Relaxed structures: amorphous La56Ti44 oxide

A learned potential made each cell by melting and quenching, and DFT then relaxed it at 0 K.

A cell of the glass, with its volume free (La20O62Ti16), relaxed in r2SCAN+rVV10:
98
Lattice="11.314 0 0 0 11.314 0 0 0 11.314" pbc="T T T"
O 1.082 1.725 0.075
Ti 10.156 8.306 0.078
Ti 2.61 2.639 0.181
O 3.904 9.282 0.217
O 3.883 1.359 0.266
Ti 8.553 1.413 0.376
O 5.369 6.86 0.376
O 10.095 6.614 0.621
O 3.592 4.344 0.763
La 7.525 5.781 0.782
O 0.789 4.656 0.985
Ti 3.939 7.676 1.072
O 6.966 1.555 1.289
La 5.649 10.619 1.517
O 10.146 9.211 1.619
O 8.995 4.214 1.652
O 9.639 1.43 1.764
O 1.605 10.632 1.757
Ti 2.225 4.993 1.942
O 2.461 6.847 1.947
La 5.026 2.925 2.183
O 7.437 9.395 2.179
La 0.579 1.232 2.449
O 2.455 2.927 2.355
O 4.482 8.52 2.733
La 10.501 5.434 2.84
O 8.204 6.827 2.947
Ti 8.856 8.657 2.926
O 6.415 4.677 3.022
O 5.117 0.885 3.189
La 1.161 9.053 3.253
La 8.193 2.435 3.431
O 10.654 7.606 3.625
O 1.5 4.902 3.675
O 11.16 10.867 3.955
Ti 7.485 5.623 4.159
O 10.517 2.284 4.375
O 2.057 1.437 4.547
Ti 2.245 3.204 4.451
O 8.908 4.561 4.466
O 8.44 0.394 4.578
Ti 4.284 8.587 4.611
O 4.002 3.375 4.66
O 8.901 9.043 4.672
O 2.937 9.786 4.858
Ti 10.182 0.585 5.084
La 4.306 0.697 5.255
O 3.785 7.002 5.412
O 5.508 9.636 5.366
O 6.675 3.148 5.494
Ti 10.272 7.866 5.579
O 6.909 6.301 5.713
O 10.713 6.093 5.934
O 0.618 8.521 5.851
O 1.401 3.787 6.094
La 7.594 10.097 6.325
La 10.263 3.794 6.385
La 5.11 4.887 6.361
La 1.724 6.37 6.466
O 10.96 0.164 6.665
O 8.934 1.826 6.698
O 6.044 0.829 6.935
Ti 7.2 2.35 7.028
O 9.208 8.197 7.014
La 1.636 10.416 7.14
O 2.992 1.733 7.307
O 3.081 4.81 7.744
O 8.196 4.09 7.772
Ti 2.083 3.178 7.864
La 7.856 6.743 8.121
O 5.745 3.483 8.232
O 2.255 8.146 8.186
O 8.585 10.691 8.309
O 0.274 3.083 8.426
O 5.532 6.42 8.395
O 6.795 8.901 8.397
La 10.137 0.962 8.802
O 3.575 10.645 8.777
O 0.542 6.034 8.984
La 4.934 1.23 9.117
O 7.336 1.779 9.09
O 0.656 10.956 9.09
La 4.678 8.651 9.218
Ti 7.499 3.579 9.504
Ti 1.496 7.384 9.639
O 2.897 3.062 9.715
Ti 7.774 9.966 9.724
La 4.412 5.04 9.872
O 8.474 5.295 9.999
O 8.601 8.365 10.373
O 6.142 10.557 10.389
O 9.153 2.722 10.454
La 10.648 4.511 10.468
O 3.008 6.95 10.544
O 0.542 8.589 10.674
La 2.023 10.76 10.84
O 8.91 11.171 10.831
O 6.319 3.978 10.907

A cell of the glass, with its volume free (La20O62Ti16), relaxed in r2SCAN+rVV10:
98
Lattice="11.2123 0 0 0 11.2123 0 0 0 11.2123" pbc="T T T"
O 4.671 9.053 0.022
Ti 5.907 7.397 0.272
O 10.154 2.431 0.442
La 8.237 3.835 0.359
O 9.362 10.822 0.4
O 5.153 0.915 0.454
La 2.829 1.316 0.545
La 9.35 7.358 0.645
Ti 2.024 6.586 0.768
O 6.781 5.796 0.9
O 3.608 5.648 0.992
O 1.306 4.698 1.102
O 7.639 1.525 1.235
O 4.483 3.21 1.336
Ti 9.663 1.085 1.517
O 0.399 7.087 1.691
Ti 5.848 1.969 1.766
O 9.579 5.227 1.845
O 2.814 8.054 1.815
O 0.251 0.57 1.888
Ti 4.572 9.282 1.872
O 6.211 9.954 2.109
O 3.403 10.71 2.071
La 1.09 9.606 2.159
O 5.378 7.447 2.323
Ti 3.051 4.255 2.359
Ti 0.089 5.241 2.49
O 6.808 3.701 2.629
Ti 6.112 5.523 2.669
O 2.461 2.594 2.763
O 9.343 8.506 2.788
O 5.139 1.23 3.292
O 9.349 1.594 3.413
O 1.931 5.452 3.448
O 11.111 3.756 3.457
O 4.487 4.897 3.457
O 7.272 6.107 3.847
Ti 3.787 11.109 3.97
La 0.62 1.66 4.113
La 8.775 4.081 4.128
La 3.351 7.149 4.114
La 7.088 8.748 4.102
O 4.439 9.401 4.131
O 1.965 10.863 4.119
Ti 10.271 7.859 4.206
O 10.409 6.038 4.265
O 0.802 8.458 4.387
La 5.242 2.791 5.059
Ti 8.883 0.937 5.208
O 10.366 10.989 5.154
O 7.582 10.941 5.269
O 7.623 2.535 5.476
O 9.134 8.244 5.493
O 3.916 0.665 5.62
O 10.411 2.986 5.8
O 4.955 6.202 5.765
O 3.115 3.785 5.852
La 0.644 4.978 5.863
La 1.093 10.043 6.243
O 2.318 6.572 6.275
O 6.561 8.805 6.423
O 1.097 1.134 6.577
Ti 3.642 5.354 6.633
O 9.337 1.01 7.212
La 5.402 10.767 7.231
O 5.344 2.146 7.27
La 8.688 9.68 7.295
Ti 10.822 2.206 7.497
O 7.834 5.097 7.555
O 1.055 3.706 7.732
La 2.885 2.156 7.823
La 6.136 6.977 7.771
O 10.957 6.361 7.947
La 7.535 2.592 8.004
O 10.882 9.334 8.01
O 4.337 4.994 8.199
Ti 9.164 5.912 8.482
O 8.398 7.526 8.549
O 4.713 8.925 8.543
O 9.787 3.354 8.607
O 2.038 8.836 8.608
O 7.184 11.101 8.699
O 3.602 0.049 8.937
Ti 0.567 7.759 8.987
O 0.519 1.552 9.144
Ti 3.418 9.603 9.615
La 0.462 3.937 10.003
O 5.408 6.635 10.002
La 11.139 10.795 10.022
O 2.739 3.002 10.113
O 6.672 3.277 10.075
O 1.643 6.561 10.205
O 9.453 5.513 10.263
La 4.667 4.385 10.401
O 10.934 8.38 10.44
O 1.978 10.349 11.002
La 6.974 10.757 11.04
O 7.353 8.371 11.158

A cell of the glass, with its volume free (La22O65Ti16), relaxed in r2SCAN+rVV10:
103
Lattice="11.4575 0 0 0 11.4575 0 0 0 11.4575" pbc="T T T"
Ti 6.147 4.122 0.06
La 0.751 4.492 0.268
O 0.315 8.686 0.588
O 6.449 2.485 0.724
Ti 10.162 10.006 0.652
O 2.602 2.678 0.843
Ti 8.63 5.571 0.759
O 11.291 11.399 0.813
Ti 1.383 1.265 0.959
O 6.819 5.509 1.169
O 8.72 10.968 1.199
O 2.7 6.067 1.331
O 10.77 6.298 1.258
O 5.659 10.831 1.271
O 9.765 4.075 1.399
O 3.961 8.649 1.55
O 4.764 4.081 1.682
O 2.532 -0.001 1.787
La 4.489 1.486 2.152
Ti 11.267 7.766 2.241
O 9.754 8.756 2.17
O 6.453 8.227 2.269
Ti 3.209 4.595 2.457
La 9.766 1.126 2.644
Ti 3.203 7.368 2.608
O 0.599 1.757 2.69
O 0.901 4.68 2.79
Ti 5.517 9.79 2.791
O 8.567 5.736 2.903
Ti 10.311 5.063 2.954
O 1.582 8.109 2.984
O 7.695 1.776 3.183
La 6.862 3.826 3.161
O 2.775 3.073 3.532
O 3.682 5.834 3.648
O 4.531 11.202 3.733
Ti 0.888 3.16 3.85
O 10.718 6.8 3.834
La 8.101 8.049 3.841
O 6.98 10.113 3.849
La 2.242 10.318 3.833
O 11.293 10.501 3.824
O 10.332 3.517 3.984
O 4.103 8.58 4.146
O 5.274 2.436 4.2
O 5.993 6.606 4.924
La 6.706 0.603 5.048
O 9.527 0.718 5.031
Ti 10.535 10.714 5.412
O 1.859 0.454 5.468
O 7.459 3.772 5.547
O 1.039 3.134 5.657
Ti 4.881 7.936 5.687
O 9.376 9.349 5.714
La 3.451 2.365 5.768
Ti 6.953 5.48 6.016
La 10.689 7.155 6.25
La 9.661 2.893 6.291
O 8.314 6.554 6.299
O 0.933 9.122 6.284
O 5.958 9.117 6.441
O 10.63 4.946 6.678
O 5.041 1.059 6.784
O 3.658 7.543 7.042
Ti 1.523 11.335 7.106
O 11.046 11.211 7.28
O 7.691 0.649 7.406
O 2.921 10.208 7.505
O 6.104 5.276 7.567
Ti 1.971 8.454 7.628
O 3.602 3.697 7.674
La 0.98 4.29 7.868
O 1.093 6.787 7.881
O 1.817 1.334 8.114
La 6.289 2.546 8.083
La 8.691 10.048 8.077
O 8.398 3.738 8.3
La 5.089 10.491 8.327
O 9.602 7.834 8.35
O 10.768 2.65 8.469
La 4.117 5.782 8.86
La 7.988 6.107 8.952
O 1.302 9.037 9.26
La 11.244 0.635 9.72
O 5.298 1.026 9.664
Ti 9.523 3.351 9.687
O 7.025 9.888 9.705
La 3.249 2.338 9.847
O 2.22 4.63 9.919
O 10.55 4.988 9.944
O 5.17 3.845 10.019
O 5.951 6.479 10.027
La 11.055 7.526 10.029
O 4.259 9.044 10.075
O 9.034 1.682 10.286
O 9.98 9.982 10.275
O 2.01 0.456 10.727
O 7.995 4.374 10.8
O 8.673 7.042 11.123
La 7.189 0.42 11.151
O 0.214 2.354 11.227
La 2.523 9.703 11.338
La 6.111 8.278 11.384

A cell of the glass, with its volume free (La20O62Ti16), relaxed in r2SCAN+rVV10:
98
Lattice="11.1003 0 0 0 11.1003 0 0 0 11.1003" pbc="T T T"
O 9.22 10.012 0.379
O 1.728 4.641 0.453
Ti 3.61 0.692 0.651
O 8.229 7.55 0.801
O 2.286 7.421 0.891
La 5.81 3.099 1.016
O 6.639 9.884 1.017
O 9.531 4.919 1.073
O 6.327 5.434 1.087
O 3.933 10.028 1.057
O 7.67 1.843 1.2
O 1.091 9.687 1.265
Ti 8.016 5.842 1.594
La 11.042 7.34 1.622
O 2.119 1.215 1.685
Ti 8.228 9.293 1.74
O 10.403 1.108 1.942
La 3.42 5.641 1.944
Ti 2.711 8.877 1.995
La 0.587 3.214 2.054
O 4.684 1.269 2.223
O 4.401 7.852 2.382
Ti 8.703 1.282 2.586
O 1.02 5.59 2.807
O 9.748 8.901 2.911
O 3.102 3.445 3.101
O 6.956 8.365 3.198
La 5.351 10.205 3.195
O 7.953 10.818 3.189
O 8.042 5.889 3.333
Ti 3.121 1.636 3.352
O 1.565 8.23 3.365
La 0.508 10.552 3.413
O 2.985 10.407 3.572
O 5.028 5.554 3.858
O 8.813 2.16 4.132
O 10.721 3.892 4.115
Ti 5.805 7.18 4.108
O 1.38 1.514 4.274
Ti 0.432 5.427 4.53
O 6.399 3.192 4.771
O 4.191 1.525 4.899
O 4.653 8.209 5.03
La 8.577 8.818 4.977
O 10.304 6.762 5.066
O 2.139 5.6 5.288
La 4.368 3.955 5.424
La 7.877 4.757 5.352
O 6.939 7.048 5.628
La 2.352 8.079 5.557
La 7.172 1.176 5.715
O 0.82 9.903 5.824
O 6.672 10.029 5.78
La 10.673 2.413 5.935
O 9.471 0.045 5.993
La 2.582 0.578 6.294
O 2.096 3.185 6.468
O 11.06 4.789 6.554
O 8.475 2.961 6.869
Ti 10.463 6.696 6.984
Ti 1.848 4.812 7.134
O 9.813 8.493 7.138
O 3.4 9.504 7.129
Ti 10.618 10.446 7.211
O 6.152 4.433 7.295
La 5.654 8.527 7.31
O 1.085 6.973 7.419
O 0.52 0.868 7.507
O 3.587 5.728 7.573
O 4.016 0.613 8.167
O 6.441 1.591 8.183
O 9.288 6.055 8.22
Ti 7.267 3.223 8.334
O 3.485 3.311 8.688
Ti 4.953 5.224 8.859
Ti 3.043 10.065 8.936
O 9.745 10.543 8.923
O 1.298 4.73 8.957
O 6.031 6.664 8.95
O 1.349 9.462 9.061
Ti 4.658 1.995 9.207
O 6.953 9.265 9.312
La 9.097 8.27 9.474
O 8.491 3.005 9.644
O 3.985 8.679 9.57
O 5.85 3.631 9.709
La 2.051 7.031 9.66
La 10.184 4.565 9.93
O 2.61 0.34 10.222
La 7.533 0.253 10.218
Ti 2.177 3.497 10.21
O 4.045 5.727 10.433
O 10.876 6.981 10.425
O 0.635 2.544 10.522
La 0.299 0.097 10.685
O 5.327 0.984 10.679
O 3.658 2.684 11.083
La 5.619 7.91 11.053

A cell of the glass, with its volume free (La20O62Ti16), relaxed in r2SCAN+rVV10:
98
Lattice="11.1185 0 0 0 11.1185 0 0 0 11.1185" pbc="T T T"
O 8.101 6.68 0.055
O 0.315 1.857 0.243
La 6.708 9.021 0.229
Ti 1.602 5.546 0.344
O 4.918 7.225 0.283
O 9.199 3.512 0.366
O 5.339 1.074 0.545
O 9.08 0.643 0.646
Ti 9.142 5.421 0.861
La 6.773 2.927 1.142
Ti 6.005 5.982 1.121
Ti 10 8.34 1.142
La 2.783 8.837 1.084
Ti 9.908 1.999 1.363
O 0.393 9.137 1.66
O 4.962 4.772 1.823
O 8.567 9.127 1.874
O 4.851 9.657 1.905
O 7.786 5.013 1.984
O 10.04 6.634 2.034
O 2.723 2.426 2.126
O 2.004 5.722 2.113
O 6.509 7.292 2.336
O 2.115 11.037 2.661
O 8.56 2.164 2.781
O 10.994 3.062 2.833
La 4.352 0.619 2.859
O 10.814 0.423 3.077
Ti 1.24 1.684 3.064
O 5.464 2.621 3.315
Ti 0.74 9.909 3.501
La 3.531 4.212 3.627
O 2.101 8.562 3.603
La 8.337 7.141 3.765
La 5.119 8.32 3.809
La 8.547 10.892 3.809
La 0.681 6.484 3.995
Ti 9.505 3.344 4.086
O 10.307 8.749 4.104
O 7.687 3.874 4.535
O 9.845 5.181 4.545
O 7.162 9.089 4.51
O 1.919 1.932 4.635
O 3.846 6.564 4.785
O 4.437 10.369 4.815
Ti 6.31 2.763 5.027
O 6.89 1.024 5.076
O 1.714 4.781 5.188
O 0.811 10.257 5.371
O 6.669 6.571 5.471
O 9.83 2.441 5.579
O 5.048 4.334 5.553
O 4.608 1.995 6.067
Ti 5.006 6.085 6.136
La 2.662 8.77 6.053
O 9.048 10.42 6.098
Ti 10.37 9.023 6.171
Ti 4.753 0.251 6.321
O 0.704 7.602 6.264
La 8.377 5.056 6.532
O 9.124 7.618 6.471
La 0.886 1.184 6.717
O 7.01 3.097 6.888
O 4.853 7.98 6.864
Ti 1.874 4.76 6.985
La 7.113 8.767 6.998
O 3.145 10.869 7.087
La 8.102 1.169 7.434
O 3.456 5.61 7.537
O 6.064 10.932 7.486
O 2.102 3.104 7.565
O 0.35 5.231 7.89
O 6.148 5.538 7.942
O 10.768 9.549 7.912
La 4.915 3.347 8.023
O 10.111 1.631 8.494
O 2.386 8.77 8.496
La 0.252 7.443 8.802
O 1.492 0.656 8.897
O 8.806 5.201 8.879
Ti 2.96 10.496 9.05
La 4.243 7.361 9.137
O 4.079 1.178 9.153
O 6.77 7.723 9.204
O 6.557 2.143 9.416
La 10.802 3.605 9.513
Ti 7.247 5.923 9.452
O 7.284 10.642 9.808
Ti 5.772 0.588 9.864
O 4.556 9.765 9.851
La 10.695 10.955 10.058
O 2.092 4.105 10.49
O 10.091 8.608 10.488
O 6.313 4.834 10.634
O 2.12 7.047 10.576
O 2.163 10.513 10.831
La 2.634 1.862 10.939
O 10.938 5.569 10.961
